Relaxed surfaces of AuAlO2 (P63/mmc)

Miller indices refer to the conventional cell with roughly a = 2.9 Å, c = 12.2 Å. A slab's termination, or an adsorbate's site, needn't be the most stable one. Unless it was free, the lattice is the bulk crystal's, which may come from another functional.

A (10-10) slab (14 Al, 14 Au and 28 O atoms), relaxed in r2SCAN+rVV10 with the first 18 atoms held:
56
Lattice="2.8896 0 0 0 12.2009 0 0 0 30.9034" pbc="T T F"
Al 1.445 0 12.949
Al 1.445 6.1 12.949
O 0 0.943 13.783
Au 0 3.05 13.783
O 0 5.158 13.783
O 1.445 7.043 14.618
Au 1.445 9.151 14.618
O 1.445 11.258 14.618
Al 0 0 15.452
Al 0 6.1 15.452
O 1.445 0.943 16.286
Au 1.445 3.05 16.286
O 1.445 5.158 16.286
O 0 7.043 17.12
Au 0 9.151 17.12
O 0 11.258 17.12
Al 1.445 0 17.954
Al 1.445 6.1 17.954
Au 0 9.151 7.035
O 0 7.06 7.16
O 0 11.242 7.16
Al 1.445 6.32 7.98
Al 1.445 11.981 7.98
O 0 0.939 8.68
Au 0 3.05 8.656
O 0 5.162 8.68
Au 1.445 9.151 9.627
O 1.445 7.041 9.674
O 1.445 11.26 9.674
Al 0 0.034 10.447
Al 0 6.066 10.447
Au 1.445 3.05 11.248
O 1.445 0.966 11.265
O 1.445 5.135 11.265
O 0 7.026 12.114
Au 0 9.151 12.12
O 0 11.276 12.114
O 0 0.925 18.789
Au 0 3.05 18.784
O 0 5.175 18.789
O 1.445 7.066 19.638
O 1.445 11.235 19.638
Au 1.445 9.151 19.655
Al 0 6.135 20.456
Al 0 12.167 20.456
O 1.445 0.94 21.23
O 1.445 5.16 21.23
Au 1.445 3.05 21.277
O 0 7.039 22.223
Au 0 9.151 22.247
O 0 11.262 22.223
Al 1.445 0.219 22.923
Al 1.445 5.881 22.923
O 0 0.959 23.743
O 0 5.141 23.743
Au 0 3.05 23.868
